Relaxed structures from a DFT study of an O dangling bond (backed by one Si) near the interface of amorphous SiO2 on monolayer MoS2

They can include metastable forms and reference structures, such as a clean host or a free molecule. Learned potentials proposed many of the starting structures, and made any amorphous part.

A periodic cell (H7Mo16O86S32Si41, charge +1), relaxed in HSE06+D3(BJ):
182
Lattice="12.6898 0 0 0 10.9897 0 0 0 22.2049" pbc="T T T"
S 0.445 1.383 1.834
S 9.926 1.388 1.821
S 8.332 4.147 1.85
S 11.534 4.145 1.808
S 0.444 6.895 1.848
S 9.934 6.894 1.837
S 11.535 9.628 1.831
S 3.614 1.4 1.903
S 6.737 1.403 1.891
S 2.035 4.147 1.859
S 5.18 4.151 1.902
S 3.606 6.89 1.897
S 6.757 6.895 1.893
S 2.026 9.633 1.882
S 8.338 9.625 1.862
S 5.183 9.643 1.982
Mo 9.944 3.231 3.35
Mo 2.013 0.48 3.41
Mo 8.349 0.481 3.382
Mo 11.525 0.478 3.358
Mo 0.427 3.227 3.359
Mo 3.59 3.231 3.433
Mo 6.777 3.232 3.426
Mo 2.011 5.966 3.409
Mo 5.185 5.976 3.444
Mo 8.361 5.971 3.394
Mo 11.53 5.975 3.355
Mo 0.419 8.727 3.392
Mo 9.951 8.726 3.377
Mo 5.179 0.523 3.484
Mo 3.559 8.696 3.461
Mo 6.812 8.696 3.461
S 0.404 1.402 4.893
S 9.938 1.409 4.877
S 1.975 4.136 4.941
S 8.395 4.141 4.929
S 11.53 4.146 4.873
S 0.4 6.884 4.921
S 9.962 6.886 4.898
S 5.178 9.613 4.915
S 8.414 9.657 4.934
S 11.522 9.652 4.913
S 3.558 1.42 4.987
S 6.813 1.416 4.975
S 5.187 4.14 4.974
S 3.573 6.856 4.981
S 6.804 6.855 4.978
S 1.965 9.645 4.963
O 5.021 9.489 6.475
O 11.394 0.882 7.306
H 12.118 6.356 7.485
H 10.652 0.351 7.595
O 9.62 8.427 7.58
H 10.225 7.67 7.661
O 10.97 3.52 7.782
O 11.219 6.207 7.784
O 0.722 2.431 7.929
O 7.255 9.404 7.894
Si 5.697 9.738 7.998
Si 11.806 2.192 8.152
O 5.35 0.26 8.39
O 3.211 1.763 8.743
Si 10.938 4.872 8.685
Si 8.442 8.586 8.658
O 5.01 8.717 9.017
Si 1.677 1.963 9.169
O 9.444 5.04 9.244
O 7.922 7.181 9.246
Si 4.676 1.392 9.336
O 5.66 2.654 9.328
O 6.746 4.916 9.491
O 1.07 0.528 9.681
O 11.565 1.896 9.735
O 12.136 4.73 9.749
Si 8.097 5.706 9.856
O 8.891 9.474 9.908
Si 5.658 3.991 10.236
O 4.166 4.59 10.188
O 11.347 10.343 10.266
Si 12.314 0.635 10.431
O 1.471 3.055 10.356
O 1.795 5.631 10.409
Si 4.622 8.506 10.582
Si 0.723 4.453 10.694
O 3.946 7.086 10.704
O 4.572 0.979 10.887
Si 9.848 10.279 10.889
O 9.239 0.792 11.018
Si 3.295 5.669 11.003
O 3.548 9.627 11.016
O 8.2 5.604 11.464
O 5.915 8.621 11.568
O 5.96 3.806 11.817
Si 3.886 10.933 11.918
O 12.614 0.926 11.985
O 10.659 5.485 11.996
O 9.259 3.181 12.12
Si 8.748 1.658 12.297
O 0.306 4.54 12.263
O 7.131 1.631 12.378
Si 9.254 4.788 12.374
O 9.895 9.601 12.356
O 2.545 0.604 12.496
O 0.926 9.535 12.457
O 3.255 5.381 12.597
O 12.591 7.131 12.735
Si 1.044 0.122 12.825
Si 11.985 5.647 12.899
Si 6.187 2.768 13.03
Si 6.03 9.287 13.063
O 4.918 10.47 13.075
O 7.499 9.851 13.347
Si 0.836 8.243 13.417
O 9.266 0.822 13.602
O 2.325 7.629 13.609
Si 9.053 10.191 13.62
O 4.806 2.209 13.663
O 9.007 5.026 13.936
Si 2.873 6.147 13.971
O 5.718 8.215 14.216
O 6.979 3.41 14.295
O 0.733 0.349 14.377
O 11.533 5.469 14.443
O 1.685 5.428 14.824
O 0.249 8.774 14.84
O 4.204 6.229 14.887
O 9.591 9.53 14.967
Si 10.038 5.503 15.077
Si 4.202 2.304 15.169
O 2.971 3.312 15.163
O 9.459 6.945 15.497
Si 5.054 7.467 15.474
Si 0.463 10.227 15.521
O 3.681 0.87 15.681
Si 6.9 3.137 15.893
Si 1.923 4.26 15.924
Si 9.443 8.423 16.125
O 5.332 2.867 16.195
O 7.743 1.804 16.3
O 10.062 4.491 16.329
O 4.068 8.472 16.279
O 0.645 3.366 16.398
O 11.907 10.741 16.36
O 6.18 6.984 16.549
O 1.761 10.192 16.469
O 7.509 4.347 16.794
Si 2.815 0.333 16.931
O 8.047 8.748 16.903
O 10.713 8.429 17.105
O 2.541 4.907 17.279
O 9.747 0.532 17.476
Si 8.983 4.317 17.522
Si 11.309 0.299 17.746
O 2.04 1.535 17.672
Si 8.489 1.495 17.718
Si 6.874 7.932 17.685
Si 0.739 2.511 17.795
Si 4.084 8.966 17.826
O 3.808 10.558 17.948
O 12.105 1.659 18.131
O 9.084 2.899 18.279
O 5.638 8.793 18.318
H 6.859 0.201 18.587
O 9.309 5.456 18.593
O 0.148 7.96 18.629
O 2.934 8.181 18.644
Si 11.331 8.552 18.591
O 7.462 0.91 18.815
Si 2.228 4.713 18.871
O 11.443 10.149 18.902
O 1.072 3.562 18.979
O 7.601 7.279 18.962
H 4.089 3.578 19.343
Si 1.566 7.673 19.376
O 1.692 6.073 19.527
Si 9.017 6.724 19.543
O 10.268 7.764 19.541
O 3.573 4.313 19.675
O 1.436 8.397 20.82
O 8.828 6.311 21.093
H 8.102 5.722 21.296
H 2.235 8.562 21.317

A periodic cell (H7Mo16O86S32Si41, charge -1), relaxed in HSE06+D3(BJ):
182
Lattice="12.6898 0 0 0 10.9897 0 0 0 22.2049" pbc="T T T"
S 0.807 0.227 1.582
S 3.971 0.225 1.572
S 7.137 0.227 1.568
S 10.324 0.223 1.567
S 2.387 2.983 1.575
S 5.564 2.974 1.571
S 8.736 2.969 1.569
S 11.912 2.976 1.571
S 0.811 5.729 1.582
S 3.974 5.726 1.585
S 7.142 5.71 1.572
S 10.331 5.719 1.574
S 2.403 8.473 1.611
S 5.554 8.473 1.568
S 8.739 8.475 1.561
S 11.909 8.469 1.581
Mo 0.807 2.06 3.112
Mo 3.976 2.057 3.101
Mo 7.149 2.056 3.107
Mo 10.321 2.056 3.105
Mo 2.393 4.809 3.122
Mo 5.56 4.802 3.112
Mo 8.74 4.801 3.104
Mo 11.911 4.81 3.109
Mo 0.804 7.556 3.123
Mo 3.993 7.554 3.128
Mo 7.148 7.556 3.087
Mo 10.318 7.553 3.104
Mo 2.397 10.314 3.127
Mo 5.555 10.3 3.114
Mo 8.726 10.297 3.096
Mo 11.908 10.301 3.114
S 7.144 0.222 4.646
S 10.299 0.214 4.623
S 5.561 2.967 4.647
S 8.736 2.971 4.645
S 11.909 2.981 4.63
S 7.152 5.728 4.638
S 10.316 5.722 4.639
S 8.721 8.466 4.631
S 0.802 0.233 4.658
S 3.984 0.241 4.655
S 2.396 2.968 4.651
S 0.8 5.723 4.659
S 3.985 5.719 4.66
S 2.4 8.477 4.664
S 5.584 8.472 4.651
S 11.899 8.47 4.653
O 4.626 9.801 6.861
O 11.296 1.336 7.125
H 11.893 6.702 7.335
H 10.602 0.723 7.369
O 10.981 3.95 7.713
H 10.164 8.289 7.745
O 9.593 9.069 7.728
O 0.669 2.753 7.946
O 11.088 6.63 7.851
O 7.104 9.795 7.974
Si 11.736 2.564 8.06
Si 5.468 10.024 8.128
Si 10.855 5.246 8.681
Si 8.304 9.047 8.706
O 5.318 0.545 8.819
O 3.118 2.079 8.893
Si 1.571 2.279 9.219
O 7.961 7.53 9.172
O 9.36 5.315 9.272
O 5.139 9.001 9.388
Si 4.587 1.749 9.53
O 5.499 3.078 9.455
O 6.658 5.311 9.526
O 11.405 2.21 9.628
O 0.913 0.858 9.723
O 12.012 5.08 9.796
Si 8.036 6.083 9.826
O 8.672 9.817 10.087
Si 5.551 4.438 10.305
O 4.098 5.126 10.296
Si 12.137 0.997 10.419
O 1.317 3.383 10.403
O 11.16 10.702 10.355
O 1.668 5.972 10.487
Si 0.595 4.792 10.735
Si 4.519 8.918 10.832
O 3.64 7.599 10.986
Si 9.663 10.656 10.99
O 9.104 1.195 11.121
O 4.411 1.556 11.14
Si 3.141 6.108 11.127
O 3.501 10.135 11.167
O 8.119 6.027 11.449
O 5.865 4.274 11.9
O 12.445 1.333 11.976
O 10.56 5.911 12.027
O 5.695 8.918 11.973
Si 3.762 0.438 12.093
O 9.153 3.606 12.194
O 0.174 4.899 12.316
Si 8.626 2.088 12.379
Si 9.145 5.224 12.385
O 7.009 2.077 12.476
O 0.782 9.948 12.523
O 9.727 10.032 12.493
O 2.372 1.03 12.656
O 3.069 5.759 12.723
O 12.521 7.515 12.788
Si 0.853 0.548 12.862
Si 11.884 6.041 12.929
Si 6.064 3.226 13.1
Si 5.853 9.758 13.342
O 4.762 10.96 13.288
Si 0.712 8.66 13.486
O 7.336 10.338 13.532
O 9.139 1.277 13.707
O 2.203 8.067 13.738
Si 8.899 10.649 13.749
O 4.68 2.697 13.764
O 8.877 5.506 13.943
Si 2.75 6.578 14.075
O 0.451 0.778 14.402
O 6.865 3.857 14.375
O 11.412 5.892 14.475
O 5.596 8.812 14.617
O 4.117 6.668 14.948
O 0.083 9.193 14.896
O 1.581 5.884 14.981
Si 9.912 5.953 15.09
O 9.423 9.998 15.115
Si 4.09 2.759 15.272
O 2.842 3.746 15.305
O 9.347 7.393 15.54
Si 0.292 10.657 15.56
Si 4.881 7.874 15.696
O 3.595 1.316 15.786
Si 6.786 3.59 15.967
Si 1.809 4.707 16.066
Si 9.283 8.845 16.226
O 5.223 3.323 16.291
O 9.928 4.928 16.335
O 7.635 2.266 16.396
O 1.64 10.642 16.44
O 11.781 0.158 16.478
O 0.519 3.822 16.529
O 3.804 8.746 16.533
O 5.986 7.351 16.778
O 7.387 4.811 16.855
Si 2.682 0.749 16.987
O 7.884 9.109 17.028
O 10.545 8.856 17.215
O 2.43 5.327 17.433
O 9.62 0.992 17.586
Si 8.871 4.799 17.551
O 1.896 1.937 17.741
Si 8.385 1.986 17.816
Si 11.18 0.726 17.852
Si 0.618 2.93 17.902
Si 6.711 8.338 17.86
Si 3.901 9.365 18.025
O 3.63 10.961 18.033
O 11.978 2.086 18.23
O 8.995 3.398 18.34
O 5.478 9.23 18.466
O 9.197 5.99 18.558
O 0.005 8.395 18.681
Si 11.184 8.982 18.691
H 6.791 0.691 18.753
O 7.357 1.441 18.934
O 2.767 8.646 18.917
Si 2.089 5.136 19.021
O 11.298 10.579 19.007
O 0.968 3.951 19.108
O 7.448 7.727 19.155
Si 1.36 8.096 19.539
O 1.506 6.492 19.639
Si 8.893 7.149 19.642
H 3.854 3.942 19.714
O 10.134 8.204 19.656
O 3.419 4.78 19.863
O 1.085 8.789 20.959
O 8.79 6.598 21.14
H 7.984 6.212 21.487
H 1.699 8.678 21.694

A periodic cell (H7Mo16O86S32Si41, net moment 1 μB), relaxed in HSE06+D3(BJ):
182
Lattice="12.6898 0 0 0 10.9897 0 0 0 22.2049" pbc="T T T"
S 0.408 1.679 1.697
S 3.579 1.687 1.736
S 6.723 1.689 1.73
S 9.905 1.681 1.692
S 1.998 4.44 1.71
S 5.154 4.441 1.735
S 8.309 4.436 1.712
S 11.502 4.439 1.681
S 0.406 7.186 1.713
S 3.576 7.195 1.742
S 6.732 7.193 1.734
S 9.911 7.192 1.704
S 2.002 9.926 1.74
S 8.314 9.922 1.722
S 11.507 9.921 1.701
S 5.155 9.929 1.766
Mo 8.325 0.774 3.245
Mo 11.499 0.771 3.228
Mo 0.398 3.521 3.223
Mo 9.915 3.521 3.221
Mo 8.332 6.268 3.246
Mo 11.5 6.268 3.227
Mo 9.918 9.015 3.243
Mo 1.985 0.774 3.26
Mo 5.156 0.782 3.287
Mo 3.567 3.523 3.267
Mo 6.742 3.522 3.267
Mo 1.983 6.262 3.257
Mo 5.158 6.267 3.276
Mo 0.398 9.015 3.254
Mo 3.571 9.01 3.303
Mo 6.749 9.008 3.291
S 11.501 4.436 4.748
S 0.382 1.697 4.759
S 3.553 1.7 4.813
S 6.762 1.695 4.808
S 9.913 1.699 4.754
S 1.963 4.429 4.789
S 5.156 4.433 4.81
S 8.348 4.435 4.783
S 0.384 7.175 4.785
S 3.556 7.162 4.812
S 6.761 7.165 4.81
S 9.923 7.178 4.767
S 1.964 9.939 4.811
S 5.164 9.914 4.822
S 8.356 9.942 4.794
S 11.498 9.934 4.772
O 4.859 9.193 6.692
O 11.414 0.798 7.217
H 12.031 6.216 7.318
H 10.659 0.258 7.451
O 9.664 8.454 7.637
O 11.049 3.425 7.741
H 10.242 7.677 7.667
O 11.194 6.112 7.776
O 0.764 2.281 7.94
O 7.242 9.305 7.949
Si 11.839 2.068 8.107
Si 5.643 9.552 8.055
O 5.367 0.088 8.547
Si 10.967 4.76 8.661
Si 8.439 8.512 8.68
O 3.233 1.626 8.825
Si 1.692 1.822 9.199
O 7.999 7.044 9.198
O 5.116 8.545 9.208
O 9.476 4.873 9.253
Si 4.7 1.25 9.422
O 5.665 2.534 9.397
O 6.771 4.794 9.504
O 1.067 0.393 9.713
O 11.556 1.749 9.686
O 12.156 4.631 9.747
Si 8.135 5.583 9.831
O 8.858 9.328 10.004
Si 5.682 3.887 10.271
O 4.2 4.511 10.251
O 11.329 10.216 10.318
Si 12.298 0.512 10.432
O 1.46 2.928 10.375
O 1.821 5.509 10.454
Si 0.732 4.338 10.7
Si 4.658 8.391 10.729
O 3.935 6.994 10.9
Si 9.83 10.156 10.944
O 4.577 0.914 11
O 9.244 0.682 11.074
Si 3.305 5.553 11.085
O 3.587 9.534 11.129
O 8.225 5.507 11.448
O 5.925 8.494 11.754
O 5.997 3.72 11.86
O 12.604 0.823 11.989
O 10.673 5.397 12.001
Si 3.9 10.852 12.013
O 9.277 3.088 12.156
Si 8.767 1.564 12.344
O 0.306 4.426 12.273
O 7.15 1.537 12.442
Si 9.266 4.702 12.372
O 9.886 9.507 12.431
O 0.931 9.434 12.495
O 2.539 0.508 12.575
O 3.226 5.227 12.677
Si 1.027 0.028 12.848
O 12.615 7.025 12.762
Si 11.999 5.543 12.903
Si 6.205 2.683 13.072
Si 6.035 9.22 13.205
O 4.919 10.401 13.194
Si 0.848 8.141 13.452
O 7.502 9.802 13.472
O 9.296 0.747 13.659
O 4.818 2.142 13.715
O 2.334 7.522 13.664
Si 9.065 10.118 13.697
O 9.007 4.968 13.931
Si 2.881 6.04 14.03
O 6.997 3.323 14.342
O 0.678 0.254 14.397
O 11.542 5.364 14.448
O 5.747 8.179 14.393
O 1.701 5.344 14.917
O 4.23 6.133 14.925
O 0.25 8.673 14.873
O 9.603 9.458 15.05
Si 10.046 5.417 15.075
Si 4.22 2.22 15.222
O 2.981 3.218 15.238
O 9.488 6.86 15.519
Si 0.46 10.132 15.547
Si 5.052 7.356 15.579
O 3.711 0.781 15.735
Si 6.917 3.05 15.936
Si 1.942 4.17 16.005
O 5.351 2.781 16.247
Si 9.454 8.324 16.18
O 10.064 4.391 16.319
O 7.764 1.721 16.353
O 4.032 8.316 16.393
O 11.926 10.635 16.424
O 0.659 3.28 16.475
O 1.78 10.104 16.467
O 6.167 6.857 16.661
O 7.521 4.265 16.832
Si 2.828 0.23 16.967
O 8.055 8.616 16.969
O 10.721 8.325 17.167
O 2.566 4.801 17.365
O 9.763 0.45 17.531
Si 9.006 4.243 17.532
O 2.049 1.424 17.717
Si 11.324 0.202 17.804
Si 8.516 1.427 17.769
Si 6.88 7.821 17.772
Si 0.758 2.408 17.86
Si 4.084 8.857 17.92
O 3.804 10.451 17.996
O 12.12 1.561 18.19
O 9.119 2.836 18.309
O 5.648 8.702 18.391
O 9.343 5.408 18.569
H 6.91 0.129 18.68
O 0.161 7.872 18.686
Si 11.34 8.457 18.652
O 2.942 8.091 18.765
O 7.492 0.863 18.881
Si 2.241 4.611 18.956
O 11.448 10.055 18.96
O 1.1 3.445 19.055
O 7.609 7.183 19.057
H 4.062 3.446 19.525
Si 1.56 7.575 19.465
O 1.686 5.972 19.593
Si 9.041 6.618 19.592
O 10.277 7.677 19.603
O 3.579 4.232 19.779
O 1.394 8.292 20.901
O 8.911 6.132 21.118
H 8.251 5.484 21.358
H 2.141 8.329 21.497

A periodic cell (H16Mo32O172S64Si82), relaxed in HSE06+D3(BJ):
366
Lattice="12.6898 10.9897 0 -12.6898 10.9897 0 0 0 22.2049" pbc="T T T"
S -0.782 2.799 1.529
S 2.386 2.805 1.534
S -5.543 5.537 1.538
S -2.364 5.544 1.535
S 3.973 5.543 1.539
S 0.805 5.551 1.537
S -7.129 8.292 1.537
S -3.951 8.3 1.535
S -0.791 8.289 1.543
S 5.561 8.292 1.537
S 8.738 8.3 1.535
S -11.89 11.041 1.538
S -8.72 11.043 1.534
S -5.547 11.041 1.532
S -2.37 11.035 1.53
S 0.8 11.041 1.538
S 3.969 11.043 1.534
S 7.143 11.041 1.532
S 10.32 11.035 1.53
S -7.127 13.79 1.534
S -3.954 13.783 1.531
S -0.782 13.789 1.529
S 2.386 13.795 1.534
S 5.563 13.79 1.534
S 8.736 13.783 1.531
S -5.543 16.527 1.538
S -2.364 16.534 1.535
S 0.806 16.541 1.537
S 3.973 16.533 1.539
S -0.791 19.278 1.543
S 2.397 8.292 1.57
S 2.397 19.282 1.57
Mo 0.803 1.884 3.07
Mo -3.951 4.623 3.069
Mo -0.783 4.633 3.067
Mo 2.388 4.631 3.078
Mo -5.533 7.375 3.065
Mo -2.375 7.375 3.074
Mo 0.796 7.376 3.081
Mo 3.98 7.369 3.08
Mo 7.157 7.375 3.065
Mo -10.302 10.135 3.081
Mo -7.133 10.131 3.071
Mo -3.962 10.121 3.068
Mo -0.786 10.123 3.074
Mo 2.387 10.135 3.081
Mo 5.557 10.131 3.071
Mo 8.728 10.121 3.068
Mo -8.716 12.877 3.067
Mo -5.541 12.872 3.071
Mo -2.369 12.869 3.068
Mo 0.803 12.874 3.07
Mo 3.974 12.877 3.067
Mo 7.149 12.872 3.071
Mo 10.32 12.869 3.068
Mo -7.131 15.616 3.075
Mo -3.951 15.613 3.069
Mo -0.783 15.623 3.067
Mo 2.388 15.621 3.078
Mo 5.559 15.616 3.075
Mo -2.375 18.365 3.074
Mo 0.796 18.365 3.081
Mo 3.98 18.358 3.08
Mo -0.786 21.113 3.074
S -0.781 2.807 4.588
S 2.389 2.797 4.61
S -5.536 5.543 4.605
S -2.372 5.54 4.604
S 0.796 5.544 4.616
S 3.977 5.539 4.617
S -7.116 8.287 4.593
S -3.961 8.291 4.607
S -0.791 8.292 4.615
S 2.389 8.296 4.615
S 5.574 8.287 4.593
S 8.729 8.291 4.607
S -11.893 11.047 4.615
S -5.545 11.042 4.608
S -2.382 11.032 4.594
S 0.797 11.047 4.615
S 7.145 11.042 4.608
S 10.308 11.032 4.594
S -8.716 11.058 4.605
S 3.973 11.058 4.605
S -7.128 13.785 4.61
S -3.951 13.783 4.609
S -0.781 13.797 4.588
S 2.389 13.786 4.61
S 5.562 13.785 4.61
S 8.739 13.783 4.609
S -5.536 16.532 4.605
S -2.372 16.53 4.604
S 0.796 16.533 4.616
S 3.977 16.529 4.617
S -0.791 19.282 4.615
S 2.389 19.285 4.615
H -7.795 8.861 6.736
H 4.894 8.861 6.736
O -1.552 1.384 7.103
O -1.552 12.374 7.103
H -0.832 6.709 7.255
O -8.079 9.578 7.308
O 4.611 9.578 7.308
H -0.832 17.699 7.255
H -1.903 11.559 7.467
H 10.787 11.559 7.467
O -1.703 3.969 7.678
H -2.48 8.306 7.709
O -3.018 9.112 7.742
O 9.672 9.112 7.742
O -1.703 14.959 7.678
H -2.48 19.296 7.709
O -1.628 6.645 7.786
O -1.628 17.635 7.786
O 0.638 2.728 7.911
O 0.638 13.718 7.911
Si -0.991 2.565 8.038
O -5.509 9.845 7.999
O 7.181 9.845 7.999
Si -0.991 13.555 8.038
Si -7.051 10.093 8.433
Si 5.639 10.093 8.433
Si -1.841 5.268 8.638
Si -1.841 16.258 8.638
Si -4.288 9.072 8.735
Si 8.401 9.072 8.735
O -7.403 11.643 8.71
O 5.287 11.643 8.71
O -9.59 13.125 8.869
O 3.1 13.125 8.869
O -4.69 7.561 9.142
O 8 7.561 9.142
Si 1.545 2.324 9.203
O -3.339 5.327 9.227
Si 1.545 13.313 9.203
O -3.339 16.317 9.227
O -6.048 5.381 9.501
Si -8.131 12.819 9.52
Si 4.559 12.819 9.52
O -7.187 14.115 9.458
O 5.503 14.115 9.458
O -6.048 16.371 9.501
O -1.294 2.227 9.612
O -1.294 13.217 9.612
O 0.918 0.904 9.748
O 0.918 11.894 9.748
O -0.687 5.136 9.759
Si -4.641 6.106 9.805
O -7.208 9.272 9.81
O 5.481 9.272 9.81
O -0.687 16.126 9.759
Si -4.641 17.096 9.805
O -3.964 9.839 10.116
O 8.726 9.839 10.116
O 4.079 5.141 10.271
Si -7.139 15.488 10.297
Si 5.551 15.488 10.297
O 4.079 16.13 10.271
Si -0.547 1.054 10.448
O 1.302 3.451 10.359
O 1.664 6.037 10.439
O -1.505 10.743 10.416
O 11.185 10.743 10.416
Si -0.547 12.044 10.448
O 1.302 14.441 10.359
O 1.664 17.027 10.439
Si 0.586 4.863 10.703
O 3.68 7.641 10.741
Si 0.586 15.852 10.703
O 3.68 18.631 10.741
Si -8.16 8.944 11.048
Si 4.53 8.944 11.048
Si -3.004 10.698 11.046
Si 9.686 10.698 11.046
Si 3.143 6.179 11.059
O -3.577 12.221 11.142
O 9.113 12.221 11.142
O -8.289 12.529 11.103
O 4.401 12.529 11.103
Si 3.143 17.169 11.059
O -9.221 10.135 11.297
O 3.469 10.135 11.297
O -4.555 6.053 11.421
O -4.555 17.042 11.421
O -6.817 15.338 11.884
O 5.873 15.338 11.884
O -0.244 1.448 11.989
O -2.118 5.969 12.003
O -0.244 12.438 11.989
O -2.118 16.958 12.003
Si -8.943 11.487 12.139
Si 3.747 11.487 12.139
O -3.52 3.652 12.206
O -3.52 14.642 12.206
O 0.188 4.984 12.285
O -7.2 8.771 12.344
O 5.49 8.771 12.344
O 0.188 15.973 12.285
Si -3.525 5.274 12.379
O -5.688 13.134 12.44
Si -4.069 13.129 12.389
O 7.002 13.134 12.44
Si 8.621 13.129 12.389
Si -3.525 16.263 12.379
O -2.978 10.078 12.547
O 0.756 10.055 12.518
O 9.712 10.079 12.547
O 0.756 21.045 12.518
O 3.114 5.931 12.667
O -10.325 12.115 12.675
O 2.365 12.115 12.675
O 3.114 16.92 12.667
O -0.16 7.6 12.758
O -0.16 18.589 12.758
Si -0.794 6.123 12.907
Si -11.851 11.638 12.883
Si 0.839 11.638 12.883
Si -0.794 17.113 12.907
Si -6.613 14.289 13.086
Si 6.077 14.289 13.086
O -7.918 11.071 13.325
O 4.771 11.071 13.325
Si 0.7 8.755 13.47
Si -6.901 9.826 13.539
Si 5.789 9.826 13.539
O -5.386 10.345 13.545
O 7.304 10.345 13.545
Si 0.701 19.744 13.47
O 2.207 8.191 13.705
O -3.601 12.314 13.728
O 9.088 12.314 13.728
O -8.005 13.769 13.735
O 4.685 13.769 13.735
O 2.207 19.18 13.705
Si -3.831 10.696 13.792
Si 8.859 10.696 13.792
O -3.797 5.588 13.928
O -3.797 16.578 13.928
Si 2.778 6.71 14.042
Si 2.778 17.7 14.042
O 0.427 0.865 14.418
O 0.427 11.854 14.418
O -5.799 14.907 14.353
O 6.891 14.907 14.352
O -1.264 5.983 14.453
O -1.264 16.973 14.453
O 1.615 5.979 14.925
O 4.146 6.816 14.91
O -7.16 9.085 14.937
O 5.53 9.085 14.937
O 0.072 9.269 14.885
O 1.615 16.969 14.925
O 4.146 17.806 14.91
O 0.072 20.259 14.885
Si -2.763 6.039 15.077
Si -2.763 17.028 15.077
O -3.324 10.076 15.174
O 9.366 10.076 15.174
Si -8.593 13.834 15.247
Si 4.097 13.834 15.247
O 2.843 3.823 15.256
O 2.843 14.812 15.256
O -3.337 7.473 15.535
O -3.337 18.463 15.535
Si 0.294 10.725 15.567
Si 0.294 21.715 15.567
Si -7.866 7.951 15.834
Si 4.824 7.951 15.834
O -9.068 12.387 15.767
O 3.621 12.387 15.767
Si 1.822 4.797 16.016
Si -5.896 14.668 15.951
Si 6.794 14.668 15.951
Si 1.822 15.787 16.016
O -2.742 5.007 16.317
Si -3.436 8.901 16.269
Si 9.254 8.901 16.269
O -7.465 14.421 16.259
O 5.224 14.421 16.259
O -2.742 15.997 16.317
O -11.02 10.707 16.401
O 1.67 10.707 16.401
O -5.063 13.345 16.407
O 7.626 13.345 16.407
O 0.532 3.916 16.491
O -0.893 11.192 16.51
O 11.797 11.193 16.51
O 0.533 14.906 16.491
O -9.014 8.669 16.715
O 3.676 8.669 16.715
O -5.29 4.91 16.816
O -5.29 15.9 16.816
O -6.75 7.385 16.879
O 5.939 7.384 16.879
Si -9.989 11.81 16.959
Si 2.701 11.81 16.959
O -4.83 9.126 17.087
O 7.86 9.126 17.087
O -2.172 8.927 17.254
O -2.172 19.917 17.254
O 2.453 5.422 17.375
O 2.453 16.412 17.375
Si -3.812 4.904 17.524
Si -3.812 15.893 17.524
O -3.056 12.1 17.572
O 9.634 12.1 17.572
O 1.902 2.012 17.693
O 1.902 13.002 17.692
Si -4.296 13.083 17.821
Si 8.394 13.083 17.821
Si 0.636 3.018 17.863
Si -6.011 8.388 17.938
Si 6.678 8.388 17.938
Si -1.506 11.809 17.859
Si 11.184 11.809 17.859
Si 0.637 14.008 17.863
O -9.05 11.036 18.013
O 3.64 11.036 18.013
Si -8.831 9.436 18.13
Si 3.858 9.436 18.13
O -0.693 2.178 18.21
O -0.693 13.168 18.21
O -3.7 3.515 18.337
O -3.699 14.505 18.337
O -3.502 6.126 18.501
O -7.242 9.296 18.531
O 5.448 9.296 18.531
O -3.502 17.116 18.501
O -0.023 8.504 18.721
Si -1.537 9.082 18.728
O -0.023 19.494 18.721
Si -1.537 20.071 18.728
H -5.878 11.788 18.769
H 6.811 11.788 18.769
Si 2.112 5.237 18.964
O -1.428 10.683 19.031
O 11.261 10.683 19.031
O -5.306 12.533 18.953
O 7.383 12.533 18.953
Si 2.112 16.226 18.964
O 1.004 4.04 19.062
O -9.965 8.84 19.108
O 2.724 8.84 19.108
O 1.004 15.029 19.062
O -5.271 7.794 19.243
O 7.419 7.794 19.243
H 3.968 4.137 19.555
O 1.508 6.581 19.584
Si 1.312 8.181 19.596
H 3.968 15.126 19.555
O 1.509 17.571 19.584
Si 1.312 19.17 19.596
Si -3.799 7.22 19.652
O -2.582 8.301 19.702
Si -3.799 18.21 19.652
O -2.583 19.291 19.702
O 3.453 4.904 19.802
O 3.453 15.893 19.802
O -3.862 6.575 21.121
O 0.96 8.75 21.058
O -3.862 17.565 21.121
O 0.96 19.74 21.058
H -4.651 6.107 21.401
H -4.651 17.097 21.401
H 1.621 8.662 21.752
H 1.621 19.652 21.752
